Relaxed structures from a DFT study of CH3 adsorbed on bare TiN(100)

They can include metastable forms and reference structures, such as a clean host or a free molecule. Learned potentials proposed many of the starting structures, and made any amorphous part.

A slab (CH3N52Ti52), relaxed in rev-vdW-DF2 with the first 52 atoms held:
108
Lattice="10.7851 0 0 0 10.7851 0 0 0 23.0322" pbc="T T F"
N 0 0 5.007
Ti 2.074 0.415 5.007
N 4.148 0.829 5.007
Ti 6.222 1.245 5.007
N 8.297 1.659 5.007
Ti 10.37 2.074 5.007
N 1.659 2.489 5.007
Ti 3.733 2.904 5.007
N 5.807 3.319 5.007
Ti 7.881 3.733 5.007
N 9.955 4.148 5.007
Ti 1.245 4.563 5.007
N 3.319 4.978 5.007
Ti 5.393 5.393 5.007
N 7.466 5.807 5.007
Ti 9.54 6.222 5.007
N 0.829 6.637 5.007
Ti 2.904 7.052 5.007
N 4.978 7.466 5.007
Ti 7.052 7.881 5.007
N 9.126 8.297 5.007
Ti 0.415 8.711 5.007
N 2.489 9.126 5.007
Ti 4.563 9.54 5.007
N 6.637 9.955 5.007
Ti 8.711 10.37 5.007
Ti 0 0 7.122
N 2.074 0.415 7.122
Ti 4.148 0.829 7.122
N 6.222 1.245 7.122
Ti 8.297 1.659 7.122
N 10.37 2.074 7.122
Ti 1.659 2.489 7.122
N 3.733 2.904 7.122
Ti 5.807 3.319 7.122
N 7.881 3.733 7.122
Ti 9.955 4.148 7.122
N 1.245 4.563 7.122
Ti 3.319 4.978 7.122
N 5.393 5.393 7.122
Ti 7.466 5.807 7.122
N 9.54 6.222 7.122
Ti 0.829 6.637 7.122
N 2.904 7.052 7.122
Ti 4.978 7.466 7.122
N 7.052 7.881 7.122
Ti 9.126 8.297 7.122
N 0.415 8.711 7.122
Ti 2.489 9.126 7.122
N 4.563 9.54 7.122
Ti 6.637 9.955 7.122
N 8.711 10.37 7.122
Ti 2.074 0.409 9.229
Ti 6.222 1.244 9.232
Ti 10.37 2.079 9.229
Ti 3.732 2.903 9.232
Ti 7.88 3.734 9.232
Ti 1.239 4.595 9.234
Ti 5.387 5.392 9.229
Ti 9.572 6.227 9.234
Ti 2.872 7.046 9.234
Ti 7.057 7.882 9.229
Ti 0.42 8.679 9.234
Ti 4.564 9.539 9.232
Ti 8.712 10.371 9.232
N 4.147 0.829 9.252
N 8.297 1.66 9.252
N 1.657 2.494 9.254
N 5.806 3.32 9.252
N 9.956 4.15 9.256
N 3.316 4.978 9.255
N 7.472 5.809 9.254
N 0.83 6.637 9.257
N 4.972 7.465 9.254
N 9.128 8.296 9.255
N 2.488 9.124 9.255
N 6.638 9.954 9.252
N 0.002 10.779 9.254
Ti 0 0.006 11.24
Ti 4.145 0.83 11.245
Ti 8.299 1.66 11.245
Ti 1.659 2.482 11.24
Ti 5.807 3.321 11.245
Ti 9.957 4.151 11.249
Ti 3.316 4.978 11.248
Ti 7.46 5.807 11.24
Ti 4.984 7.466 11.241
Ti 9.128 8.295 11.248
Ti 2.488 9.124 11.248
Ti 6.637 9.953 11.245
N 2.074 0.413 11.395
N 6.222 1.244 11.395
N 10.37 2.075 11.394
N 3.732 2.902 11.394
N 7.879 3.734 11.393
N 1.246 4.553 11.372
N 5.391 5.393 11.394
N 9.531 6.219 11.373
N 2.914 7.054 11.372
N 7.053 7.881 11.395
N 0.411 8.721 11.372
N 4.565 9.54 11.394
N 8.711 10.372 11.393
Ti 0.832 6.64 11.514
C 0.866 6.678 13.689
H 1.377 5.789 14.097
H 10.63 6.699 14.106
H 1.398 7.571 14.063

A slab (CH3N52Ti52), relaxed in vdW-DF2 with the first 52 atoms held:
108
Lattice="11.0371 0 0 0 11.0371 0 0 0 23.5704" pbc="T T F"
N 0 0 5.124
Ti 2.122 0.424 5.124
N 4.245 0.849 5.124
Ti 6.367 1.274 5.124
N 8.491 1.698 5.124
Ti 10.613 2.122 5.124
N 1.698 2.547 5.124
Ti 3.821 2.972 5.124
N 5.943 3.396 5.124
Ti 8.065 3.821 5.124
N 10.188 4.245 5.124
Ti 1.274 4.67 5.124
N 3.396 5.094 5.124
Ti 5.519 5.519 5.124
N 7.641 5.943 5.124
Ti 9.763 6.367 5.124
N 0.849 6.792 5.124
Ti 2.972 7.217 5.124
N 5.094 7.641 5.124
Ti 7.217 8.065 5.124
N 9.339 8.491 5.124
Ti 0.424 8.915 5.124
N 2.547 9.339 5.124
Ti 4.67 9.763 5.124
N 6.792 10.188 5.124
Ti 8.915 10.613 5.124
Ti 0 0 7.288
N 2.122 0.424 7.288
Ti 4.245 0.849 7.288
N 6.367 1.274 7.288
Ti 8.491 1.698 7.288
N 10.613 2.122 7.288
Ti 1.698 2.547 7.288
N 3.821 2.972 7.288
Ti 5.943 3.396 7.288
N 8.065 3.821 7.288
Ti 10.188 4.245 7.288
N 1.274 4.67 7.288
Ti 3.396 5.094 7.288
N 5.519 5.519 7.288
Ti 7.641 5.943 7.288
N 9.763 6.367 7.288
Ti 0.849 6.792 7.288
N 2.972 7.217 7.288
Ti 5.094 7.641 7.288
N 7.217 8.065 7.288
Ti 9.339 8.491 7.288
N 0.424 8.915 7.288
Ti 2.547 9.339 7.288
N 4.67 9.763 7.288
Ti 6.792 10.188 7.288
N 8.915 10.613 7.288
Ti 2.122 0.416 9.447
Ti 10.613 2.131 9.447
Ti 5.51 5.519 9.447
Ti 7.225 8.065 9.447
N 4.243 0.847 9.479
Ti 6.367 1.273 9.45
N 8.492 1.7 9.479
N 1.696 2.553 9.483
Ti 3.818 2.97 9.451
N 5.941 3.398 9.479
Ti 8.064 3.823 9.451
N 10.188 4.248 9.482
Ti 1.266 4.713 9.455
N 3.394 5.094 9.481
N 7.647 5.945 9.483
Ti 9.807 6.375 9.456
N 0.849 6.792 9.463
Ti 2.928 7.21 9.455
N 5.088 7.639 9.483
N 9.341 8.49 9.482
Ti 0.431 8.871 9.456
N 2.547 9.337 9.482
Ti 4.671 9.762 9.451
N 6.794 10.186 9.479
Ti 8.916 10.614 9.451
N 0.002 11.031 9.483
Ti 11.036 0.01 11.51
Ti 4.242 0.849 11.515
Ti 8.493 1.699 11.515
Ti 1.699 2.537 11.51
Ti 5.943 3.399 11.515
Ti 10.19 4.25 11.517
Ti 3.394 5.095 11.516
Ti 7.63 5.942 11.51
Ti 5.103 7.642 11.51
Ti 9.344 8.486 11.518
Ti 2.544 9.337 11.517
Ti 6.793 10.185 11.515
N 6.368 1.274 11.649
N 3.819 2.97 11.649
N 8.064 3.822 11.649
N 1.274 4.668 11.635
N 9.761 6.366 11.633
N 2.973 7.219 11.636
N 0.422 8.917 11.634
N 4.671 9.763 11.649
N 8.916 10.614 11.649
N 2.122 0.424 11.651
N 10.613 2.123 11.651
N 5.518 5.519 11.651
N 7.217 8.065 11.651
Ti 0.855 6.791 11.864
C 0.887 6.782 14.053
H 1.669 6.112 14.427
H 1.085 7.787 14.444
H 10.963 6.443 14.457

A slab (CH3N52Ti52), relaxed in RPBE with the first 52 atoms held:
108
Lattice="10.896 0 0 0 10.896 0 0 0 23.2691" pbc="T T F"
N 0 0 5.058
Ti 2.095 0.419 5.058
N 4.191 0.838 5.058
Ti 6.286 1.258 5.058
N 8.382 1.676 5.058
Ti 10.477 2.095 5.058
N 1.676 2.514 5.058
Ti 3.772 2.934 5.058
N 5.867 3.353 5.058
Ti 7.962 3.772 5.058
N 10.057 4.191 5.058
Ti 1.258 4.61 5.058
N 3.353 5.029 5.058
Ti 5.448 5.448 5.058
N 7.543 5.867 5.058
Ti 9.639 6.286 5.058
N 0.838 6.706 5.058
Ti 2.934 7.124 5.058
N 5.029 7.543 5.058
Ti 7.124 7.962 5.058
N 9.22 8.382 5.058
Ti 0.419 8.801 5.058
N 2.514 9.22 5.058
Ti 4.61 9.639 5.058
N 6.706 10.057 5.058
Ti 8.801 10.477 5.058
Ti 0 0 7.195
N 2.095 0.419 7.195
Ti 4.191 0.838 7.195
N 6.286 1.258 7.195
Ti 8.382 1.676 7.195
N 10.477 2.095 7.195
Ti 1.676 2.514 7.195
N 3.772 2.934 7.195
Ti 5.867 3.353 7.195
N 7.962 3.772 7.195
Ti 10.057 4.191 7.195
N 1.258 4.61 7.195
Ti 3.353 5.029 7.195
N 5.448 5.448 7.195
Ti 7.543 5.867 7.195
N 9.639 6.286 7.195
Ti 0.838 6.706 7.195
N 2.934 7.124 7.195
Ti 5.029 7.543 7.195
N 7.124 7.962 7.195
Ti 9.22 8.382 7.195
N 0.419 8.801 7.195
Ti 2.514 9.22 7.195
N 4.61 9.639 7.195
Ti 6.706 10.057 7.195
N 8.801 10.477 7.195
Ti 2.095 0.412 9.328
N 4.189 0.837 9.344
Ti 6.286 1.257 9.33
N 8.383 1.677 9.344
Ti 10.477 2.102 9.328
N 1.674 2.521 9.347
Ti 3.77 2.933 9.331
N 5.866 3.354 9.344
Ti 7.961 3.773 9.331
N 10.059 4.194 9.349
Ti 1.251 4.647 9.334
N 3.349 5.03 9.349
Ti 5.441 5.448 9.328
N 7.55 5.869 9.347
Ti 9.675 6.292 9.334
Ti 2.897 7.118 9.334
N 5.023 7.541 9.347
Ti 7.131 7.963 9.328
N 9.223 8.381 9.349
Ti 0.425 8.764 9.334
N 2.514 9.217 9.348
Ti 4.611 9.637 9.331
N 6.706 10.056 9.344
Ti 8.802 10.478 9.331
N 0.002 10.89 9.347
N 0.838 6.705 9.353
Ti 0 0.007 11.347
Ti 1.676 2.506 11.346
Ti 7.535 5.867 11.346
Ti 5.037 7.543 11.347
Ti 4.188 0.838 11.351
Ti 8.385 1.676 11.351
Ti 5.867 3.356 11.351
Ti 10.06 4.193 11.356
Ti 3.35 5.029 11.356
Ti 9.22 8.38 11.356
Ti 2.515 9.219 11.356
Ti 6.705 10.055 11.351
N 2.095 0.418 11.519
N 6.286 1.257 11.519
N 10.477 2.096 11.519
N 3.771 2.931 11.518
N 7.96 3.772 11.517
N 1.26 4.599 11.496
N 5.447 5.448 11.519
N 9.628 6.282 11.497
N 2.944 7.127 11.497
N 7.125 7.963 11.519
N 0.415 8.811 11.498
N 4.612 9.638 11.518
N 8.801 10.479 11.517
Ti 0.838 6.711 11.66
C 0.842 6.746 13.865
H 1.153 5.774 14.284
H 10.736 6.972 14.266
H 1.534 7.511 14.255
